Relaxed structures from a DFT study of these cases:
- HfCl4 adsorbed on a full inhibitor layer of 3-hexyne (bound by hexyne + H* → C6H11*; 2.5 per nm²) on amorphous HfO2 with 6.7 OH per nm²
- the reaction O-H* + HfCl4 → O-HfCl3* + HCl at a full inhibitor layer of 3-hexyne (bound by hexyne + H* → C6H11*; 2.5 per nm²) on amorphous HfO2 with 6.7 OH per nm²
- the reaction HfCl4 → HfCl3* + Cl* at a full inhibitor layer of 3-hexyne (bound by hexyne + H* → C6H11*; 2.5 per nm²) on amorphous HfO2 with 6.7 OH per nm²
- the reaction O-[C6H11]* + HfCl4 → O-HfCl3* + [C6H11]Cl at a full inhibitor layer of 3-hexyne (bound by hexyne + H* → C6H11*; 2.5 per nm²) on amorphous HfO2 with 6.7 OH per nm²
- HfCl4 adsorbed on a full inhibitor layer of 3-hexyne (bound by hexyne + H* → C6H11*; 2.5 per nm²), less one molecule per cell, on amorphous HfO2 with 6.7 OH per nm²
- the reaction O-H* + HfCl4 → O-HfCl3* + HCl at a full inhibitor layer of 3-hexyne (bound by hexyne + H* → C6H11*; 2.5 per nm²), less one molecule per cell, on amorphous HfO2 with 6.7 OH per nm²
- the reaction O-[C6H11]* + HfCl4 → O-HfCl3* + [C6H11]Cl at a full inhibitor layer of 3-hexyne (bound by hexyne + H* → C6H11*; 2.5 per nm²), less one molecule per cell, on amorphous HfO2 with 6.7 OH per nm²

They can include metastable forms and reference structures, such as a clean host or a free molecule. Learned potentials proposed many of the starting structures, and made any amorphous part.

A slab (C18Cl4H44Hf29O63), relaxed in r2SCAN+rVV10 with the first 49 atoms held:
158
Lattice="11.0452 0 0 -0.3012 10.8186 0 0 0 32.5" pbc="T T F"
H 3.936 6.808 6
O 4.147 7.473 6.655
H 0.503 1.544 7.021
H 2.618 3.776 7.005
O 1.034 0.885 7.479
O 1.971 3.436 7.627
H 6.892 8.544 7.691
O 1.544 9.102 7.869
O 9.528 8.735 8.066
Hf 3.057 7.979 8.209
H 4.377 10.627 8.22
O 2.018 6.307 8.3
O 4.565 9.685 8.312
O 6.901 8.257 8.61
Hf -0.088 9.996 8.559
O 10.165 4.413 8.75
Hf 2.333 1.742 8.914
O 4.261 1.958 8.916
Hf 1.026 4.792 8.981
H 6.879 6.044 8.958
O 9.872 0.572 9.287
O 6.962 5.309 9.578
O 7.571 2.533 9.751
Hf 8.725 8.243 9.782
O 1.72 0.124 9.932
Hf 5.617 9.168 10.042
O 1.548 3.061 10.13
Hf 8.717 4.309 10.109
O 3.958 7.954 10.117
Hf 5.618 2.347 10.356
O 9.403 6.454 10.389
O 10.53 9.066 10.431
O 5.564 0.263 10.567
Hf 8.797 1.012 10.78
O 7.66 9.826 10.836
O 0.983 5.385 10.872
O 5.046 4.194 10.951
O 6.887 7.56 10.973
O 9.74 2.813 11.216
Hf 6.206 5.764 11.69
O 1.466 8.172 11.661
Hf 0.733 10.249 11.7
Hf -0.152 6.857 11.828
Hf 0.517 3.438 11.92
O 7.726 4.499 11.956
O 4.279 2.079 12.061
O 6.846 1.814 12.203
Hf 3.387 7.977 12.179
O 5.192 9.052 12.168
O 9.969 0.18 12.256
O 1.004 1.492 12.354
O 4.184 6.13 12.355
Hf 5.162 0.303 12.631
O 10.269 5.043 12.565
O 2.786 10.182 12.552
Hf 4.035 3.949 12.821
O 9.398 8.125 12.813
Hf 7.37 8.679 12.766
O 2.062 4.055 13.168
O 6.784 6.862 13.469
O 6.706 10.458 13.505
Hf 7.465 3.158 13.583
O 5.797 4.329 13.622
O 0.443 9.918 13.738
O 0.422 6.86 13.892
Hf 10.759 1.063 13.985
O -0.076 3.146 14.159
O 8.836 1.75 14.297
O 2.973 8.114 14.255
O 4.452 0.104 14.515
Hf 10.252 5.144 14.54
Hf 10.14 8.632 14.749
O 3.823 2.809 14.771
O 8.29 4.727 14.819
Hf 2.262 10.075 14.758
O 7.872 8.723 14.933
O 6.504 1.933 15.001
H 5.747 4.943 15.019
O 1.512 1.237 15.093
Hf 1.847 3.299 15.096
Hf 7.849 0.183 15.17
O 3.274 5.307 15.209
Hf 7.5 6.631 15.386
Hf 1.863 6.824 15.406
O 9.568 10.527 15.384
O 9.538 6.835 15.523
O 0.763 5.009 15.766
Hf 4.813 1.496 15.945
O 5.866 5.401 15.925
O 0.962 8.637 15.874
O 6.437 0.167 16.724
O 3.121 10.805 16.655
Hf 4.123 4.984 16.954
Cl 4.901 8.116 17.031
O 2.537 3.487 17.123
H 5.768 10.162 17.088
H 8.334 2.442 17.426
O 5.013 3.069 17.372
O 2.585 6.383 17.383
O 7.674 6.945 17.393
H 1.379 1.21 17.499
H 2.688 10.769 17.514
H 9.418 3.819 17.588
H 10.761 7.228 17.734
H 5.85 3.193 17.858
H 7.34 4.912 17.958
C 8.99 2.968 18.128
H 2.46 6.868 18.214
H 6.98 9.205 18.232
C 2.091 2.986 18.326
C 1.529 1.778 18.414
H 9.81 2.305 18.401
C 8.067 7.47 18.508
C 10.487 7.553 18.736
H 10.32 8.628 18.697
H 0.498 5.097 18.758
O 5.145 5.657 18.828
H 0.828 9.988 18.805
H 9.173 10.776 18.783
C 7.128 4.399 18.886
H 9.278 5.769 18.921
C 7.489 8.626 18.998
H 7.828 0.484 19.147
C 9.222 6.818 19.2
C 8.195 3.454 19.341
H 2.939 4.699 19.326
H 0.279 7.371 19.405
C 2.167 3.939 19.48
C 5.975 4.719 19.482
Hf 5.214 7.737 19.503
C 8.72 0.019 19.574
C 1.066 1.147 19.689
C 0.816 4.618 19.684
C 1.129 10.485 19.732
H -0.017 1.254 19.792
H 4.369 2.445 19.82
Cl 4.823 10.09 19.825
H 2.204 10.349 19.849
H 7.786 2.609 19.895
H 0.069 3.872 19.957
H 8.871 3.964 20.04
C 8.073 9.459 20.113
H 9.1 6.88 20.282
Cl 2.95 7.394 20.291
H 9.098 0.669 20.365
H 2.454 3.409 20.389
H 5.94 2.013 20.463
H 0.866 5.369 20.474
H 8.959 8.981 20.535
H 1.497 1.656 20.554
C 5.064 2.638 20.636
H 0.64 9.968 20.56
C 5.434 4.121 20.749
H 7.37 9.573 20.939
H 4.57 4.706 21.069
H 6.187 4.244 21.532
H 4.605 2.294 21.565
Cl 6.197 7.152 21.573

A slab (C18Cl4H44Hf29O63), relaxed in r2SCAN+rVV10 with the first 49 atoms held:
158
Lattice="11.0452 0 0 -0.3012 10.8186 0 0 0 32.5" pbc="T T F"
H 3.936 6.808 6
O 4.147 7.473 6.655
H 0.503 1.544 7.021
H 2.618 3.776 7.005
O 1.034 0.885 7.479
O 1.971 3.436 7.627
H 6.892 8.544 7.691
O 1.544 9.102 7.869
O 9.528 8.735 8.066
Hf 3.057 7.979 8.209
H 4.377 10.627 8.22
O 2.018 6.307 8.3
O 4.565 9.685 8.312
O 6.901 8.257 8.61
Hf -0.088 9.996 8.559
O 10.165 4.413 8.75
Hf 2.333 1.742 8.914
O 4.261 1.958 8.916
Hf 1.026 4.792 8.981
H 6.879 6.044 8.958
O 9.872 0.572 9.287
O 6.962 5.309 9.578
O 7.571 2.533 9.751
Hf 8.725 8.243 9.782
O 1.72 0.124 9.932
Hf 5.617 9.168 10.042
O 1.548 3.061 10.13
Hf 8.717 4.309 10.109
O 3.958 7.954 10.117
Hf 5.618 2.347 10.356
O 9.403 6.454 10.389
O 10.53 9.066 10.431
O 5.564 0.263 10.567
Hf 8.797 1.012 10.78
O 7.66 9.826 10.836
O 0.983 5.385 10.872
O 5.046 4.194 10.951
O 6.887 7.56 10.973
O 9.74 2.813 11.216
Hf 6.206 5.764 11.69
O 1.466 8.172 11.661
Hf 0.733 10.249 11.7
Hf -0.152 6.857 11.828
Hf 0.517 3.438 11.92
O 7.726 4.499 11.956
O 4.279 2.079 12.061
O 6.846 1.814 12.203
Hf 3.387 7.977 12.179
O 5.192 9.052 12.168
O 9.958 0.171 12.266
O 0.987 1.486 12.339
O 4.175 6.12 12.346
Hf 5.164 0.299 12.638
O 10.291 5.043 12.599
O 2.788 10.184 12.557
Hf 7.388 8.7 12.747
Hf 4.04 3.966 12.808
O 9.412 8.103 12.794
O 2.079 3.957 13.145
O 6.758 6.891 13.471
O 6.705 10.468 13.482
Hf 7.487 3.145 13.587
O 5.806 4.317 13.593
O 0.449 9.912 13.735
O 0.399 6.879 13.923
Hf 10.786 1.067 13.987
O -0.064 3.159 14.209
O 8.864 1.75 14.282
O 3.002 8.105 14.256
O 4.472 0.054 14.539
Hf 10.237 5.161 14.583
Hf 10.15 8.616 14.749
O 8.28 4.723 14.812
O 7.939 8.774 14.842
Hf 2.254 10.085 14.767
H 5.752 4.929 14.893
O 6.523 1.899 14.984
O 3.894 2.853 14.991
Hf 7.9 0.161 15.142
O 1.569 1.239 15.051
Hf 1.852 3.346 15.116
O 3.184 5.212 15.098
Hf 7.451 6.669 15.372
Hf 1.908 6.817 15.403
O 9.62 10.54 15.4
O 9.485 6.848 15.6
O 0.76 5.046 15.812
O 5.836 5.368 15.827
O 0.986 8.636 15.883
Hf 4.882 1.409 15.987
O 6.554 0.116 16.73
O 3.082 10.801 16.706
Hf 4.191 4.745 16.84
O 6.939 7.521 17.075
H 0.83 1.45 17.231
O 2.457 3.459 17.199
O 2.986 6.499 17.22
H 9.291 3.643 17.286
H 6.098 10.152 17.309
H 2.746 0.231 17.389
O 5.045 2.861 17.504
H 4.685 8.507 17.517
H 7.11 4.364 17.594
H 9.621 5.354 17.609
H 9.362 8.236 17.77
H 3.132 6.989 18.034
H 5.777 2.989 18.132
C 9.585 4.36 18.063
C 1.078 1.835 18.219
C 6.602 8.124 18.204
H 8.78 9.844 18.231
C 1.938 2.861 18.314
H 10.591 4.099 18.377
C 5.362 8.641 18.36
O 4.984 5.379 18.607
C 8.981 8.834 18.599
C 7.199 4.567 18.659
H 0.864 9.986 18.879
H 10.44 0.922 19.138
H 1.499 5.423 19.126
C 8.577 4.334 19.207
C 7.728 8.193 19.195
C 6.128 5.13 19.264
H 2.722 8.484 19.296
H 9.769 8.902 19.349
C 0.438 1.148 19.385
H 4.431 10.248 19.433
H 3.43 3.758 19.509
H 7.971 7.168 19.493
C 2.375 3.488 19.604
C 4.744 9.208 19.598
Cl 7.318 1.014 19.739
H 8.651 3.371 19.727
C 0.864 10.667 19.736
H 2.204 0.059 20.001
C 1.557 4.731 19.969
H 8.847 5.093 19.95
C 3.519 8.404 20.042
H 7.42 8.727 20.094
H 0.538 4.457 20.247
H 3.775 7.349 20.172
H 0.408 1.804 20.26
H 2.317 2.754 20.41
H 5.474 9.217 20.416
H 0.399 10.147 20.578
C 6.123 5.556 20.705
H 5.982 6.643 20.736
H 2.001 5.258 20.815
H 3.107 8.781 20.981
H 7.098 5.346 21.149
H 4.041 5.195 21.178
H 5.078 3.806 21.464
C 5.025 4.895 21.532
Hf 6.627 0.849 21.925
Cl 4.33 0.956 22.131
H 5.109 5.171 22.584
Cl 7.115 9.713 22.862
Cl 7.567 2.611 23.066

A slab (C18Cl4H44Hf29O63), relaxed in r2SCAN+rVV10 with the first 49 atoms held:
158
Lattice="11.0452 0 0 -0.3012 10.8186 0 0 0 32.5" pbc="T T F"
H 3.936 6.808 6
O 4.147 7.473 6.655
H 0.503 1.544 7.021
H 2.618 3.776 7.005
O 1.034 0.885 7.479
O 1.971 3.436 7.627
H 6.892 8.544 7.691
O 1.544 9.102 7.869
O 9.528 8.735 8.066
Hf 3.057 7.979 8.209
H 4.377 10.627 8.22
O 2.018 6.307 8.3
O 4.565 9.685 8.312
O 6.901 8.257 8.61
Hf -0.088 9.996 8.559
O 10.165 4.413 8.75
Hf 2.333 1.742 8.914
O 4.261 1.958 8.916
Hf 1.026 4.792 8.981
H 6.879 6.044 8.958
O 9.872 0.572 9.287
O 6.962 5.309 9.578
O 7.571 2.533 9.751
Hf 8.725 8.243 9.782
O 1.72 0.124 9.932
Hf 5.617 9.168 10.042
O 1.548 3.061 10.13
Hf 8.717 4.309 10.109
O 3.958 7.954 10.117
Hf 5.618 2.347 10.356
O 9.403 6.454 10.389
O 10.53 9.066 10.431
O 5.564 0.263 10.567
Hf 8.797 1.012 10.78
O 7.66 9.826 10.836
O 0.983 5.385 10.872
O 5.046 4.194 10.951
O 6.887 7.56 10.973
O 9.74 2.813 11.216
Hf 6.206 5.764 11.69
O 1.466 8.172 11.661
Hf 0.733 10.249 11.7
Hf -0.152 6.857 11.828
Hf 0.517 3.438 11.92
O 7.726 4.499 11.956
O 4.279 2.079 12.061
O 6.846 1.814 12.203
Hf 3.387 7.977 12.179
O 5.192 9.052 12.168
O 9.951 0.18 12.268
O 0.989 1.483 12.348
O 4.182 6.12 12.345
O 2.777 10.168 12.543
Hf 5.197 0.315 12.632
O 10.282 5.041 12.58
Hf 4.031 3.971 12.812
O 9.404 8.116 12.811
Hf 7.388 8.686 12.762
O 2.07 3.946 13.161
O 6.791 6.869 13.487
O 6.713 10.449 13.507
Hf 7.487 3.145 13.585
O 5.807 4.319 13.584
O 0.438 9.911 13.739
O 0.393 6.87 13.918
Hf 10.776 1.063 13.99
O -0.085 3.154 14.194
O 2.966 8.1 14.238
O 8.849 1.747 14.302
O 4.425 0.121 14.484
Hf 10.227 5.16 14.559
Hf 2.262 10.055 14.74
O 8.273 4.73 14.816
Hf 10.144 8.618 14.773
O 6.473 1.892 14.915
H 5.833 4.878 14.867
O 7.92 8.752 14.915
O 3.878 2.904 15.007
O 3.22 5.256 15.045
O 1.548 1.242 15.089
Hf 1.825 3.308 15.131
Hf 7.892 0.174 15.169
Hf 7.432 6.683 15.413
Hf 1.893 6.807 15.412
O 9.604 10.54 15.392
O 9.468 6.832 15.564
O 0.746 5.037 15.797
O 5.911 5.286 15.828
O 0.975 8.623 15.882
Hf 4.864 1.405 15.971
Cl 5.301 8.13 16.486
O 3.187 10.672 16.638
Hf 4.178 4.744 16.736
O 6.602 0.326 16.793
O 2.433 3.498 17.183
O 2.925 6.381 17.237
O 4.989 2.893 17.444
H 9.705 3.387 17.379
H 2.81 10.547 17.514
H 1.613 1.104 17.622
H 8.71 1.936 17.56
H 7.581 4.531 17.568
O 7.626 7.012 17.625
H 6.138 10.553 17.556
H 7.871 9.449 17.729
H 9.8 5.887 17.885
H 5.813 3.005 17.959
C 9.325 2.66 18.105
H 2.955 6.844 18.096
H 0.412 7.941 18.108
C 8.743 7.645 18.171
C 8.721 8.985 18.224
H 10.057 10.635 18.255
C 2.169 2.945 18.413
C 1.788 1.67 18.534
H 10.183 2.138 18.527
O 5.391 5.425 18.493
C 7.399 4.172 18.574
C 9.775 6.675 18.645
H 0.852 6.379 18.785
C 0.144 7.201 18.864
Hf 5.944 7.48 18.886
H 1.574 9.792 18.983
C 9.606 9.93 18.966
C 8.496 3.357 19.179
C 6.264 4.558 19.173
H 2.748 4.826 19.262
H 0.206 4.487 19.424
Cl 5.637 9.851 19.396
H 10.422 9.406 19.452
H 8.285 0.432 19.557
C 2.281 3.89 19.579
H 9.392 6.196 19.554
H 3.044 10.465 19.711
C 1.611 0.957 19.837
H 9.149 4.023 19.757
C 1.959 10.395 19.812
H 4.628 2.368 19.895
H 8.117 2.631 19.899
Cl 3.706 7.371 19.941
H 0.28 7.644 19.85
C 8.8 10.697 20.019
H 0.55 0.846 20.078
C 0.913 4.187 20.196
H 2.932 3.47 20.348
H 6.256 1.965 20.409
C 5.805 4.105 20.534
H 9.729 0.588 20.561
C 5.41 2.624 20.611
H 2.044 1.542 20.653
H 0.508 3.3 20.686
H 1.76 9.835 20.728
H 8.358 10.009 20.74
H 4.969 4.738 20.838
H 0.981 4.989 20.934
Cl 7.127 7.115 20.901
H 6.609 4.296 21.249
H 5.048 2.386 21.613

A slab (C18H44Hf28O63), relaxed in r2SCAN+rVV10 with the first 49 atoms held:
153
Lattice="11.0452 0 0 -0.3012 10.8186 0 0 0 30" pbc="T T F"
H 3.936 6.808 6
O 4.147 7.473 6.655
H 0.503 1.544 7.021
H 2.618 3.776 7.005
O 1.034 0.885 7.479
O 1.971 3.436 7.627
H 6.892 8.544 7.691
O 1.544 9.102 7.87
O 9.528 8.735 8.066
Hf 3.057 7.979 8.209
H 4.377 10.627 8.22
O 2.018 6.307 8.3
O 4.565 9.685 8.312
O 6.901 8.257 8.61
Hf -0.088 9.996 8.559
O 10.165 4.413 8.75
Hf 2.333 1.742 8.914
O 4.261 1.958 8.916
Hf 1.026 4.792 8.981
H 6.879 6.044 8.958
O 9.872 0.572 9.287
O 6.962 5.309 9.578
O 7.571 2.533 9.751
Hf 8.725 8.243 9.782
O 1.72 0.124 9.932
Hf 5.617 9.168 10.042
O 1.548 3.061 10.13
Hf 8.717 4.309 10.109
O 3.958 7.954 10.117
Hf 5.618 2.347 10.356
O 9.403 6.454 10.389
O 10.53 9.066 10.431
O 5.564 0.263 10.567
Hf 8.797 1.012 10.78
O 7.66 9.826 10.836
O 0.983 5.385 10.872
O 5.046 4.194 10.951
O 6.887 7.56 10.973
O 9.74 2.813 11.216
Hf 6.206 5.764 11.69
O 1.466 8.172 11.661
Hf 0.733 10.249 11.7
Hf -0.152 6.857 11.828
Hf 0.517 3.438 11.92
O 7.726 4.499 11.956
O 4.279 2.079 12.061
O 6.846 1.814 12.203
Hf 3.387 7.977 12.179
O 5.192 9.052 12.168
O 9.947 0.168 12.269
O 0.976 1.476 12.332
O 4.174 6.114 12.337
Hf 5.169 0.304 12.639
O 10.288 5.039 12.585
O 2.789 10.181 12.552
Hf 4.037 3.99 12.792
O 9.403 8.098 12.802
Hf 7.382 8.687 12.756
O 2.087 3.894 13.149
O 6.755 6.875 13.477
O 6.701 10.454 13.496
Hf 7.48 3.132 13.598
O 5.793 4.284 13.61
O 0.442 9.903 13.728
O 0.399 6.874 13.906
Hf 10.78 1.059 13.983
O -0.075 3.151 14.198
O 3.014 8.111 14.242
O 8.857 1.736 14.288
O 4.449 0.112 14.53
Hf 10.235 5.153 14.566
O 8.284 4.709 14.823
Hf 10.156 8.604 14.755
Hf 2.252 10.088 14.75
H 5.767 4.917 14.926
O 7.922 8.75 14.872
O 1.578 1.224 15.036
O 6.524 1.872 15.005
O 3.187 5.209 15.025
Hf 1.842 3.332 15.129
Hf 7.903 0.145 15.155
O 3.899 2.884 15.171
Hf 7.46 6.655 15.395
Hf 1.926 6.811 15.373
O 9.619 10.524 15.399
O 9.496 6.828 15.6
O 0.758 5.045 15.786
O 5.851 5.355 15.853
O 0.985 8.625 15.865
Hf 4.911 1.374 16.045
O 3.114 10.72 16.689
O 6.593 0.085 16.779
Hf 4.17 4.677 16.789
O 3.028 6.518 17.141
O 2.391 3.535 17.212
O 7.029 7.387 17.18
H 1.123 1.362 17.329
H 6.193 10.132 17.381
O 5.05 2.833 17.531
H 2.561 10.771 17.474
H 9.564 7.901 17.794
H 4.863 8.536 17.876
H 0.179 5.775 18.004
H 3.161 6.935 17.995
C 0.854 2.044 18.134
C 1.47 3.236 18.176
H 5.619 2.987 18.311
C 6.821 7.993 18.342
H 9.148 9.521 18.385
H 7.14 4.5 18.492
H 10.052 1.112 18.609
C 5.653 8.618 18.622
O 4.701 5.282 18.665
C 9.274 8.473 18.675
H 10.163 4.601 18.77
C 0.023 5.197 18.914
C 10.917 1.531 19.134
H 7.956 1.936 19.11
H 4.665 0.243 19.167
C 1.224 4.296 19.213
H 2.13 4.902 19.3
C 7.989 7.913 19.284
H 10.097 8.421 19.389
H 3.239 9.725 19.427
H 0.562 10.437 19.393
C 6.693 4.32 19.47
H 8.131 6.853 19.527
C 5.422 4.743 19.653
H -0.153 5.889 19.74
H 10.532 2.339 19.761
C 4.125 10.225 19.829
C 5.294 9.252 19.939
C 0.488 0.439 20.011
C 7.615 2.084 20.137
H 3.464 2.94 20.137
H 6.633 1.611 20.222
H 1.078 3.809 20.182
H 7.754 8.423 20.219
H 6.153 9.781 20.362
C 7.527 3.579 20.47
H 8.541 3.997 20.492
H 1.33 0.836 20.584
H 10.803 0.021 20.708
H 5.032 8.475 20.672
H 8.305 1.556 20.799
H 3.857 10.638 20.804
C 4.656 4.577 20.941
C 4.013 3.191 21.048
H 3.883 5.349 20.957
H 4.774 2.423 21.195
H 7.124 3.701 21.479
H 5.304 4.75 21.803
H 3.317 3.14 21.889

A slab (C18H44Hf28O63), relaxed in r2SCAN+rVV10 with the first 49 atoms held:
153
Lattice="11.0452 0 0 -0.3012 10.8186 0 0 0 30" pbc="T T F"
H 3.936 6.808 6
O 4.147 7.473 6.655
H 0.503 1.544 7.021
H 2.618 3.776 7.005
O 1.034 0.885 7.479
O 1.971 3.436 7.627
H 6.892 8.544 7.691
O 1.544 9.102 7.87
O 9.528 8.735 8.066
Hf 3.057 7.979 8.209
H 4.377 10.627 8.22
O 2.018 6.307 8.3
O 4.565 9.685 8.312
O 6.901 8.257 8.61
Hf -0.088 9.996 8.559
O 10.165 4.413 8.75
Hf 2.333 1.742 8.914
O 4.261 1.958 8.916
Hf 1.026 4.792 8.981
H 6.879 6.044 8.958
O 9.872 0.572 9.287
O 6.962 5.309 9.578
O 7.571 2.533 9.751
Hf 8.725 8.243 9.782
O 1.72 0.124 9.932
Hf 5.617 9.168 10.042
O 1.548 3.061 10.13
Hf 8.717 4.309 10.109
O 3.958 7.954 10.117
Hf 5.618 2.347 10.356
O 9.403 6.454 10.389
O 10.53 9.066 10.431
O 5.564 0.263 10.567
Hf 8.797 1.012 10.78
O 7.66 9.826 10.836
O 0.983 5.385 10.872
O 5.046 4.194 10.951
O 6.887 7.56 10.973
O 9.74 2.813 11.216
Hf 6.206 5.764 11.69
O 1.466 8.172 11.661
Hf 0.733 10.249 11.7
Hf -0.152 6.857 11.828
Hf 0.517 3.438 11.92
O 7.726 4.499 11.956
O 4.279 2.079 12.061
O 6.846 1.814 12.203
Hf 3.387 7.977 12.179
O 5.192 9.052 12.168
O 9.962 0.173 12.264
O 0.99 1.487 12.341
O 4.177 6.121 12.348
Hf 5.177 0.303 12.634
O 10.291 5.046 12.602
O 2.786 10.18 12.555
Hf 7.39 8.7 12.748
Hf 4.036 3.96 12.806
O 9.414 8.104 12.796
O 2.075 3.964 13.144
O 6.768 6.893 13.474
O 6.709 10.467 13.486
Hf 7.489 3.152 13.586
O 5.806 4.324 13.58
O 0.449 9.911 13.734
O 0.393 6.881 13.932
Hf 10.788 1.069 13.987
O -0.066 3.163 14.21
O 8.864 1.754 14.274
O 2.993 8.101 14.259
O 4.473 0.069 14.522
Hf 10.229 5.167 14.59
O 8.276 4.723 14.835
H 5.733 4.968 14.848
Hf 10.15 8.618 14.751
O 7.942 8.778 14.846
Hf 2.262 10.083 14.755
O 6.525 1.906 14.979
O 3.892 2.86 14.965
Hf 7.905 0.17 15.145
O 1.571 1.239 15.056
Hf 1.846 3.347 15.117
O 3.157 5.216 15.106
Hf 7.442 6.695 15.392
Hf 1.895 6.824 15.416
O 9.622 10.545 15.395
O 9.478 6.85 15.619
O 0.738 5.046 15.834
O 5.803 5.411 15.782
O 0.98 8.643 15.888
Hf 4.882 1.418 15.973
O 6.564 0.138 16.734
O 3.128 10.76 16.681
Hf 4.194 4.759 16.825
H 8.967 3.032 17.012
O 6.884 7.569 17.077
O 2.456 3.439 17.187
O 2.998 6.515 17.233
H 1.11 1.244 17.297
H 7.121 4.446 17.338
H 6.125 10.19 17.335
H 2.83 0.144 17.41
O 5.045 2.882 17.477
H 9.377 8.454 17.593
H 4.719 8.67 17.794
H 3.186 7.031 18.022
C 9.083 2.881 18.091
H 5.817 3.033 18.056
C 1.34 1.658 18.277
H 10.128 2.641 18.285
C 2.034 2.806 18.326
C 6.681 8.154 18.251
H 8.771 9.965 18.292
H 8.464 2.022 18.369
C 7.272 4.548 18.409
O 5.079 5.402 18.546
C 9.053 8.933 18.517
H 9.367 4.938 18.62
C 5.494 8.726 18.558
H 1.167 9.755 18.729
C 8.643 4.139 18.845
H 1.284 5.327 18.897
H 4.8 0.487 19.098
C 6.252 5.086 19.119
C 7.892 8.158 19.141
H 9.91 8.955 19.191
H 10.805 0.684 19.313
H 8.199 7.118 19.294
C 0.827 0.886 19.455
H 3.378 3.967 19.466
C 2.366 3.568 19.568
C 1.254 10.369 19.631
H 6.468 0.436 19.668
C 1.377 4.715 19.796
H 2.316 10.536 19.828
C 5.456 0.073 19.868
H 8.701 3.968 19.924
C 5.117 9.359 19.866
H 0.386 4.326 20.037
H 7.646 8.578 20.117
H 4.102 9.036 20.126
H 0.905 1.472 20.374
H 2.383 2.903 20.433
H 0.843 9.795 20.465
H 1.703 5.356 20.618
C 6.319 5.405 20.585
H 6.139 6.481 20.687
H 5.757 8.988 20.671
H 5.132 0.476 20.831
H 7.327 5.214 20.957
H 4.279 4.93 21.145
H 5.394 3.568 21.292
C 5.293 4.648 21.426
H 5.422 4.872 22.487

A slab (C18Cl4H44Hf29O63), relaxed in r2SCAN+rVV10 with the first 49 atoms held:
158
Lattice="11.0452 0 0 -0.3012 10.8186 0 0 0 32.5" pbc="T T F"
H 3.936 6.808 6
O 4.147 7.473 6.655
H 0.503 1.544 7.021
H 2.618 3.776 7.005
O 1.034 0.885 7.479
O 1.971 3.436 7.627
H 6.892 8.544 7.691
O 1.544 9.102 7.869
O 9.528 8.735 8.066
Hf 3.057 7.979 8.209
H 4.377 10.627 8.22
O 2.018 6.307 8.3
O 4.565 9.685 8.312
O 6.901 8.257 8.61
Hf -0.088 9.996 8.559
O 10.165 4.413 8.75
Hf 2.333 1.742 8.914
O 4.261 1.958 8.916
Hf 1.026 4.792 8.981
H 6.879 6.044 8.958
O 9.872 0.572 9.287
O 6.962 5.309 9.578
O 7.571 2.533 9.751
Hf 8.725 8.243 9.782
O 1.72 0.124 9.932
Hf 5.617 9.168 10.042
O 1.548 3.061 10.13
Hf 8.717 4.309 10.109
O 3.958 7.954 10.117
Hf 5.618 2.347 10.356
O 9.403 6.454 10.389
O 10.53 9.066 10.431
O 5.564 0.263 10.567
Hf 8.797 1.012 10.78
O 7.66 9.826 10.836
O 0.983 5.385 10.872
O 5.046 4.194 10.951
O 6.887 7.56 10.973
O 9.74 2.813 11.216
Hf 6.206 5.764 11.69
O 1.466 8.172 11.661
Hf 0.733 10.249 11.7
Hf -0.152 6.857 11.828
Hf 0.517 3.438 11.92
O 7.726 4.499 11.956
O 4.279 2.079 12.061
O 6.846 1.814 12.203
Hf 3.387 7.977 12.179
O 5.192 9.052 12.168
O 9.956 0.152 12.255
O 0.978 1.471 12.339
O 4.168 6.112 12.334
O 10.296 5.037 12.591
O 2.804 10.168 12.562
Hf 5.181 0.313 12.659
Hf 7.39 8.686 12.743
Hf 4.02 3.999 12.761
O 9.424 8.091 12.792
O 2.085 3.833 13.174
O 6.781 6.871 13.466
O 6.697 10.437 13.495
Hf 7.434 3.12 13.638
O 5.74 4.274 13.654
O 0.457 9.897 13.728
O 0.428 6.851 13.901
Hf 10.76 1.052 13.972
O 10.944 3.141 14.21
O 8.84 1.728 14.255
O 3.021 8.107 14.256
O 4.387 0.255 14.532
Hf 10.221 5.136 14.571
Hf 10.169 8.6 14.74
Hf 2.265 10.097 14.738
O 8.26 4.72 14.805
O 7.953 8.747 14.831
H 5.706 5.146 14.884
O 6.501 1.79 14.996
O 3.185 5.189 14.981
O 1.524 1.22 15.089
Hf 7.898 0.136 15.16
Hf 1.801 3.29 15.155
O 3.836 2.875 15.326
Hf 7.495 6.71 15.402
Hf 1.91 6.818 15.372
O 9.627 10.51 15.363
O 9.533 6.827 15.592
O 0.756 5.022 15.799
O 5.743 5.634 15.789
O 0.986 8.593 15.877
Hf 4.922 1.341 16.173
Hf 4.174 4.628 16.631
O 3.108 10.625 16.656
O 6.164 10.696 16.663
O 5.634 3.172 17.083
O 7.161 7.602 17.138
O 3.067 6.427 17.157
O 2.393 3.512 17.283
H 6.007 9.946 17.275
H 2.617 10.593 17.481
Cl 8.602 1.49 17.657
H 9.712 2.186 17.672
H 9.313 9.398 17.727
H 1.072 1.405 17.76
H 4.778 8.036 17.874
H 0.404 5.872 18.016
H 3.039 6.869 18.009
H 9.592 7.696 18.101
Cl 8.166 4.756 18.164
C 1.546 3.354 18.336
C 6.813 8.158 18.283
C 0.883 2.187 18.496
C 9.305 8.656 18.53
C 5.515 8.352 18.608
Hf 6.341 3.38 18.883
O 4.78 4.711 18.944
Cl 4.738 1.341 18.97
C 0.401 5.537 19.053
C 7.941 8.579 19.201
C 1.489 4.495 19.311
H 2.465 4.978 19.292
H 10.46 5.126 19.259
H 10.07 8.953 19.252
H 2.981 9.133 19.284
H 10.422 1.078 19.546
H 0.549 6.405 19.703
H 7.677 9.542 19.653
C 0.175 1.791 19.764
H 6.653 6.124 19.855
C 5.028 8.848 19.939
H 7.988 7.873 20.04
H 3.283 7.565 20.05
C 3.528 8.633 20.09
H 5.253 9.91 20.082
H 10.727 2.649 20.23
H 1.62 0.262 20.305
H 1.355 4.093 20.317
C 5.019 4.919 20.301
C 6.13 5.6 20.648
H 3.479 3.521 20.715
C 1.135 1.13 20.758
Cl 7.369 2.307 20.809
H 5.547 8.323 20.751
H 3.15 9.019 21.038
H 1.929 1.817 21.06
C 4.11 4.213 21.27
H 8.65 6.42 21.427
H 2.625 5.793 21.494
H 0.605 0.797 21.653
H 8.536 4.684 21.724
H 4.731 3.598 21.93
C 6.671 5.744 22.031
C 3.268 5.17 22.116
C 8.198 5.661 22.069
H 6.354 6.717 22.43
H 6.241 4.985 22.69
H 3.902 5.833 22.706
H 2.633 4.608 22.802
H 8.564 5.817 23.084
